Relaxed surfaces of ScHfSn (P4/nmm)

Miller indices refer to the conventional cell with roughly a = 4.1 Å, c = 7.6 Å. A slab's termination, or an adsorbate's site, needn't be the most stable one. Unless it was free, the lattice is the bulk crystal's, which may come from another functional.

A (001) slab (4 Hf, 4 Sc and 4 Sn atoms), relaxed in LDA:
12
Lattice="4.13 0 0 0 4.13 0 0 0 27.8243" pbc="T T F"
Sc 1.033 1.033 7.628
Sn 3.098 3.098 7.822
Hf 3.098 1.033 10.057
Hf 1.033 3.098 10.057
Sn 1.033 1.033 12.248
Sc 3.098 3.098 12.645
Sc 1.033 1.033 15.18
Sn 3.098 3.098 15.576
Hf 3.098 1.033 17.767
Hf 1.033 3.098 17.767
Sn 1.033 1.033 20.002
Sc 3.098 3.098 20.196

A (111) slab (10 Hf, 10 Sc and 10 Sn atoms), relaxed in LDA:
30
Lattice="5.8407 0 0 2.9204 8.2251 0 0 0 27.1015" pbc="T T F"
Sn 5.841 0.509 7.429
Sc 2.92 0.883 7.834
Hf 4.402 6.284 8.148
Hf 7.279 6.284 8.148
Sn 2.92 3.725 8.511
Sc 5.841 3.292 8.568
Sn 5.841 7.689 10.315
Sc 2.92 8.035 10.38
Hf 4.384 5.14 10.831
Hf 7.297 5.14 10.831
Sc 2.92 2.244 11.232
Sn 5.841 2.581 11.379
Sn 2.92 6.626 12.984
Sc 5.841 6.987 13.158
Hf 1.46 4.078 13.551
Hf 4.381 4.078 13.551
Sc 5.841 1.168 13.944
Sn 2.92 1.529 14.118
Sn 5.841 5.574 15.722
Sc 2.92 5.911 15.869
Hf 1.456 3.015 16.27
Hf 4.384 3.015 16.27
Sc 2.92 0.12 16.722
Sn 5.841 0.466 16.787
Sc 5.841 4.863 18.533
Sn 2.92 4.43 18.591
Hf 1.439 1.871 18.953
Hf 4.402 1.871 18.953
Sc 2.92 7.272 19.268
Sn 5.841 7.646 19.672

A (211) slab (12 Hf, 12 Sc and 12 Sn atoms), relaxed in LDA:
36
Lattice="8.7281 0 0 3.9085 8.3671 0 0 0 25.474" pbc="T T F"
Sc 5.731 7.071 7.854
Hf 11.167 6.491 8.069
Sn 2.443 1.467 8.244
Sn 8.34 5.844 8.153
Hf 8.372 0.68 8.736
Sc 5.078 0.18 9.026
Hf 9.322 3.393 9.45
Sc 3.731 3.866 9.366
Sn 6.432 2.657 9.769
Sn 4.361 6.587 10.269
Hf 10.186 5.892 10.612
Sc 6.988 5.385 10.766
Sc 1.794 0.705 11.094
Hf 7.272 0.172 11.404
Sn 8.279 7.848 11.796
Sn 2.414 3.44 11.915
Hf 8.258 2.804 12.201
Sc 5.048 2.274 12.43
Sc 3.68 5.88 13.045
Hf 9.198 5.351 13.273
Sn 6.314 4.714 13.559
Sn 0.449 0.306 13.678
Hf 10.184 7.982 14.07
Sc 6.934 7.449 14.38
Sc 1.74 2.77 14.708
Hf 7.271 2.263 14.862
Sn 4.367 1.567 15.205
Sn 11.024 5.498 15.705
Hf 8.134 4.761 16.024
Sc 4.997 4.289 16.108
Sc 12.378 7.974 16.448
Hf 9.084 7.475 16.738
Sn 6.285 6.687 17.23
Sn 9.117 2.31 17.321
Hf 6.289 1.663 17.405
Sc 2.997 1.084 17.62

A (221) slab (32 Hf, 32 Sc and 32 Sn atoms), relaxed in LDA:
96
Lattice="5.8407 0 0 0 31.3064 0 0 0 26.4763" pbc="T T F"
Hf 1.459 30.754 7.609
Hf 4.382 30.754 7.609
Sn 2.92 9.395 7.846
Sn 0 25.063 7.857
Sc 0 9.923 8.242
Sc 2.92 25.464 8.173
Sn 2.92 28.351 8.376
Sn 0 12.815 8.503
Sc 0 28.01 8.466
Sc 2.92 12.192 8.597
Hf 1.43 7.145 8.999
Hf 4.411 7.145 8.999
Hf 1.49 22.776 8.996
Hf 4.351 22.776 8.996
Sn 0 1.416 9.197
Sn 2.92 16.951 9.309
Sc 2.92 1.665 9.398
Sc 0 17.405 9.561
Sn 2.92 4.673 9.743
Sn 0 20.323 9.757
Sc 0 4.31 9.901
Sc 2.92 19.897 9.902
Hf 1.464 14.59 10.324
Hf 4.377 14.59 10.324
Hf 1.458 30.224 10.36
Hf 4.383 30.224 10.36
Sn 0 8.903 10.915
Sc 2.92 9.273 10.878
Sn 2.92 24.544 10.891
Sc 0 24.903 10.867
Sc 0 11.797 11.349
Sc 2.92 27.439 11.27
Sn 2.92 12.186 11.447
Sn 0 27.802 11.372
Hf 1.459 6.483 11.821
Hf 4.382 6.483 11.821
Hf 1.463 22.127 11.822
Hf 4.377 22.127 11.822
Sn 2.92 0.789 12.183
Sc 0 1.186 12.212
Sn 0 16.399 12.236
Sc 2.92 16.809 12.304
Sc 2.92 3.686 12.62
Sc 0 19.324 12.644
Sn 0 4.053 12.797
Sn 2.92 19.702 12.807
Hf 1.461 29.674 13.199
Hf 4.379 29.674 13.199
Hf 1.459 14.017 13.278
Hf 4.382 14.017 13.278
Sn 2.92 8.331 13.679
Sn 0 23.988 13.67
Sc 2.92 24.366 13.832
Sc 0 8.698 13.856
Sc 0 26.881 14.172
Sn 2.92 27.292 14.24
Sc 2.92 11.198 14.264
Sn 0 11.595 14.294
Hf 1.461 5.901 14.655
Hf 4.38 5.901 14.655
Hf 1.457 21.564 14.654
Hf 4.384 21.564 14.654
Sn 0 0.198 15.03
Sc 2.92 0.587 15.127
Sn 2.92 15.889 15.105
Sc 0 16.251 15.206
Sc 0 3.112 15.598
Sn 2.92 3.481 15.561
Sc 2.92 18.788 15.609
Sn 0 19.147 15.586
Hf 1.463 13.466 16.116
Hf 4.378 13.466 16.116
Hf 1.457 29.1 16.153
Hf 4.384 29.1 16.153
Sc 2.92 8.074 16.575
Sc 0 23.793 16.575
Sn 0 7.711 16.733
Sn 2.92 23.368 16.719
Sc 2.92 26.286 16.916
Sc 0 10.72 17.078
Sn 0 26.739 17.167
Sn 2.92 10.968 17.28
Hf 1.49 5.239 17.477
Hf 4.35 5.239 17.477
Hf 1.431 20.915 17.481
Hf 4.41 20.915 17.481
Sc 0 0.192 17.879
Sc 2.92 15.68 18.01
Sn 2.92 30.876 17.973
Sn 0 15.339 18.1
Sc 2.92 2.461 18.235
Sc 0 18.227 18.303
Sn 0 2.989 18.63
Sn 2.92 18.627 18.619
Hf 1.462 12.936 18.867
Hf 4.379 12.936 18.867

A (221) slab (16 Hf, 16 Sc and 16 Sn atoms), relaxed in LDA with the first 19 atoms held:
48
Lattice="5.8407 0 0 2.9204 15.6532 0 0 0 26.0694" pbc="T T F"
Sc 2.92 9.259 10.848
Sc 5.841 11.769 11.325
Sn 2.92 12.148 11.397
Hf 1.46 6.464 11.804
Hf 4.381 6.464 11.804
Sn 2.92 0.781 12.211
Sc 5.841 1.16 12.283
Sc 2.92 3.67 12.759
Sn 5.841 4.049 12.831
Hf 4.381 14.019 13.238
Hf 7.301 14.019 13.238
Sn 2.92 8.335 13.645
Sc 5.841 8.715 13.717
Sc 2.92 11.224 14.194
Sn 5.841 11.603 14.266
Hf 1.46 5.92 14.673
Hf 4.381 5.92 14.673
Sn 5.841 0.236 15.08
Sc 2.92 0.616 15.152
Hf 4.377 15.084 7.649
Hf 7.304 15.084 7.649
Sn 2.92 9.402 7.839
Sc 5.841 9.805 8.141
Sn 5.841 12.683 8.419
Sc 2.92 12.345 8.492
Hf 1.435 7.099 8.964
Hf 4.406 7.099 8.964
Sn 5.841 1.394 9.244
Sc 2.92 1.643 9.428
Sn 2.92 4.63 9.789
Sc 5.841 4.281 9.926
Hf 4.379 14.558 10.399
Hf 7.303 14.558 10.399
Sn 5.841 8.878 10.835
Sc 5.841 3.142 15.637
Sn 2.92 3.511 15.644
Hf 4.38 13.454 16.179
Hf 7.301 13.454 16.179
Sc 2.92 8.154 16.564
Sn 5.841 7.734 16.697
Sc 5.841 10.639 16.945
Sn 2.92 11.094 17.187
Hf 1.486 5.29 17.515
Hf 4.355 5.29 17.515
Sc 5.841 0.226 17.922
Sn 5.841 15.248 17.993
Sc 2.92 2.486 18.302
Sn 5.841 3.033 18.669

A (321) slab (20 Hf, 20 Sc and 20 Sn atoms), relaxed in LDA:
60
Lattice="9.6559 0 0 0.8236 11.9887 0 0 0 26.1394" pbc="T T F"
Sn 6.083 8.901 7.849
Sc 8.378 10.671 7.816
Sn 0.95 8.85 7.907
Hf 6.96 4.186 8.029
Hf 8.682 1.768 8.366
Sc 8.295 7.141 8.602
Sc 2.253 6.349 8.729
Hf 1.546 11.581 8.866
Sn 9.636 4.552 8.972
Sn 4.291 4.272 9.064
Hf 3.512 9.271 9.252
Sc 1.989 2.521 9.624
Sc 5.852 1.883 9.8
Hf 5.265 6.991 9.812
Sn 3.452 0.046 9.992
Sn 8.673 11.793 10.407
Hf 7.003 4.836 10.647
Sc 6.348 10.015 10.651
Sc 10.211 9.299 10.873
Hf 8.762 2.545 11.134
Sn 2.647 7.28 11.368
Sn 7.849 7.579 11.378
Hf 0.872 0.289 11.675
Sc 9.949 5.557 11.849
Sc 4.051 4.782 12.007
Hf 3.473 10.019 12.164
Sn 1.723 3.069 12.482
Sn 6.15 2.754 12.599
Hf 5.231 7.758 12.731
Sc 3.799 1.012 12.831
Sc 7.623 0.29 13.309
Hf 7.015 5.532 13.409
Sn 6.096 10.536 13.541
Sn 0.867 10.221 13.658
Hf 8.773 3.271 13.975
Sc 8.195 8.508 14.132
Sc 2.297 7.733 14.29
Hf 0.894 1.012 14.464
Sn 4.397 5.712 14.762
Sn 9.599 6.01 14.771
Hf 3.484 10.745 15.005
Sc 2.035 3.991 15.267
Sc 5.898 3.275 15.489
Hf 5.243 8.454 15.492
Sn 3.573 1.497 15.732
Sn 7.971 1.255 16.148
Hf 6.981 6.299 16.328
Sc 6.394 11.407 16.339
Sc 10.257 10.77 16.515
Hf 8.734 4.019 16.888
Sn 7.955 9.018 17.076
Sn 2.61 8.738 17.167
Hf 1.044 1.709 17.273
Sc 9.993 6.941 17.411
Sc 3.951 6.149 17.537
Hf 3.564 11.522 17.773
Hf 5.286 9.105 18.111
Sn 1.64 4.44 18.233
Sc 3.868 2.619 18.323
Sn 6.163 4.389 18.291

A (100) slab (8 Hf, 8 Sc and 8 Sn atoms), relaxed in LDA:
24
Lattice="4.13 0 0 0 7.6892 0 0 0 29.455" pbc="T T F"
Sn 1.033 2.147 7.447
Hf 3.098 0.059 7.546
Sc 1.033 5.135 7.632
Sc 3.098 2.544 9.506
Sn 3.098 5.51 9.568
Hf 1.033 7.681 9.578
Sn 1.033 2.185 11.632
Sc 1.033 5.125 11.642
Hf 3.098 7.683 11.648
Sc 3.098 2.572 13.686
Sn 3.098 5.504 13.701
Hf 1.033 7.687 13.697
Hf 3.098 0.002 15.758
Sn 1.033 2.185 15.754
Sc 1.033 5.117 15.769
Hf 1.033 0.006 17.808
Sc 3.098 2.565 17.813
Sn 3.098 5.504 17.823
Hf 3.098 0.008 19.877
Sn 1.033 2.18 19.887
Sc 1.033 5.145 19.949
Sc 3.098 2.554 21.823
Hf 1.033 7.63 21.909
Sn 3.098 5.543 22.008

A (113) slab (12 Hf, 12 Sc and 12 Sn atoms), relaxed in LDA:
36
Lattice="5.8407 0 0 2.9204 11.6567 0 0 0 26.565" pbc="T T F"
Sc 5.841 0.273 7.722
Sn 2.92 0.504 7.746
Hf 1.426 2.931 8.586
Hf 4.414 2.931 8.586
Sn 2.92 5.442 8.984
Sc 5.841 9.707 9.495
Sc 5.841 5.543 9.559
Sn 2.92 9.808 9.675
Hf 1.457 0.686 10.452
Hf 4.384 0.686 10.452
Sn 5.841 3.184 11.158
Sc 2.92 7.335 11.241
Sc 2.92 3.487 11.342
Sn 5.841 7.633 11.594
Hf 4.377 10.14 12.328
Hf 7.305 10.14 12.328
Sn 2.92 1.016 13.036
Sc 5.841 5.202 13.233
Sc 5.841 1.235 13.332
Sn 2.92 5.421 13.529
Hf 4.384 7.954 14.237
Hf 7.297 7.954 14.237
Sn 2.92 10.46 14.971
Sc 2.92 2.949 15.223
Sc 5.841 10.758 15.324
Sn 5.841 3.252 15.407
Hf 1.457 5.751 16.113
Hf 4.384 5.751 16.113
Sn 5.841 8.285 16.89
Sc 5.841 0.894 17.006
Sc 2.92 8.386 17.07
Sn 2.92 0.994 17.581
Hf 1.426 3.505 17.979
Hf 4.414 3.505 17.979
Sn 2.92 5.932 18.819
Sc 5.841 6.163 18.843

A (311) slab (16 Hf, 16 Sc and 16 Sn atoms), relaxed in LDA:
48
Lattice="8.7281 0 0 -2.8654 11.6704 0 0 0 25.7283" pbc="T T F"
Sc -1.024 9.968 7.906
Sn 1.615 8.705 8.036
Hf 4.43 9.441 8.036
Sn 2.476 1 8.635
Hf 8.419 0.186 9.03
Sc 5.647 6.74 8.983
Hf 2.375 6.075 9.059
Sn -0.464 5.388 9.202
Sc 2.237 11.291 9.256
Hf 0.613 2.79 10.074
Sc 3.761 3.202 10.09
Sn 6.324 9.224 10.25
Sn 6.453 1.989 10.308
Sc 0.205 7.902 10.533
Hf 3.43 8.446 10.477
Sn 4.333 5.777 11.344
Sc -1.042 11.557 11.367
Hf 1.427 5.097 11.56
Hf 4.4 10.981 11.594
Sc 6.978 4.551 11.708
Sn 1.503 10.194 11.896
Sn 2.429 2.472 12.525
Hf 8.28 1.786 12.718
Sc 5.61 8.033 12.841
Sc 5.073 1.217 12.887
Hf 2.402 7.463 13.011
Sn -0.475 6.777 13.204
Sn -2.414 10.725 13.832
Sc 3.704 4.698 14.021
Hf 3.417 9.939 14.134
Hf 0.527 4.153 14.168
Sn 6.35 3.473 14.385
Sc 0.131 9.363 14.362
Sc 1.75 1.347 15.195
Hf 7.252 0.803 15.252
Sn 4.229 7.26 15.42
Sn 4.358 0.025 15.478
Sc 6.921 6.047 15.638
Hf 1.342 6.459 15.654
Sn 2.419 3.861 16.526
Sc 5.58 9.628 16.473
Sc 5.035 2.509 16.745
Hf -0.421 3.174 16.669
Hf 2.263 9.063 16.699
Sn -0.522 8.249 17.093
Sn 0.339 0.545 17.692
Hf 3.387 11.478 17.692
Sc 0.113 10.952 17.822

A (112) slab (10 Hf, 10 Sc and 10 Sn atoms), relaxed in LDA:
30
Lattice="5.8407 0 0 0 9.6559 0 0 0 25.0827" pbc="T T F"
Sc 0 1.671 7.64
Sn 2.92 1.901 7.655
Sn 2.92 6.992 7.886
Hf 1.428 4.446 7.996
Hf 4.413 4.446 7.996
Sc 0 7.197 8.435
Sc 2.92 9.316 9.707
Sn 0 9.652 10.014
Hf 1.459 2.601 10.254
Hf 4.382 2.601 10.254
Sn 0 5.192 10.471
Sc 2.92 5.53 10.59
Sc 0 7.594 12.1
Sn 2.92 7.868 12.351
Hf 1.458 0.824 12.541
Hf 4.383 0.824 12.541
Sn 2.92 3.435 12.732
Sc 0 3.71 12.982
Sc 2.92 5.773 14.493
Sn 0 6.111 14.612
Hf 1.459 8.702 14.829
Hf 4.382 8.702 14.829
Sn 0 1.651 15.068
Sc 2.92 1.987 15.376
Sc 0 4.106 16.648
Hf 1.428 6.857 17.087
Hf 4.413 6.857 17.087
Sn 2.92 4.312 17.197
Sn 2.92 9.403 17.428
Sc 0 9.632 17.443

A (110) slab (10 Hf, 10 Sc and 10 Sn atoms), relaxed in LDA with the first 12 atoms held:
30
Lattice="5.8407 0 0 0 7.6892 0 0 0 28.1416" pbc="T T F"
Hf 1.46 0 11.881
Hf 4.381 0 11.881
Sn 2.92 2.181 13.341
Sc 0 2.568 13.341
Sc 2.92 5.122 13.341
Sn 0 5.508 13.341
Hf 1.46 0 14.801
Hf 4.381 0 14.801
Sn 0 2.181 16.261
Sc 2.92 2.568 16.261
Sc 0 5.122 16.261
Sn 2.92 5.508 16.261
Sn 2.92 2.095 7.424
Sn 0 5.594 7.424
Sc 0 2.705 7.617
Sc 2.92 4.984 7.617
Hf 1.46 0 8.868
Hf 4.381 0 8.868
Sn 0 2.143 10.408
Sc 2.92 2.571 10.411
Sc 0 5.118 10.411
Sn 2.92 5.547 10.408
Hf 1.46 0 17.682
Hf 4.381 0 17.682
Sc 0 2.494 19.145
Sc 2.92 5.195 19.145
Sn 2.92 2.228 19.279
Sn 0 5.461 19.279
Hf 1.46 0 20.486
Hf 4.381 0 20.486
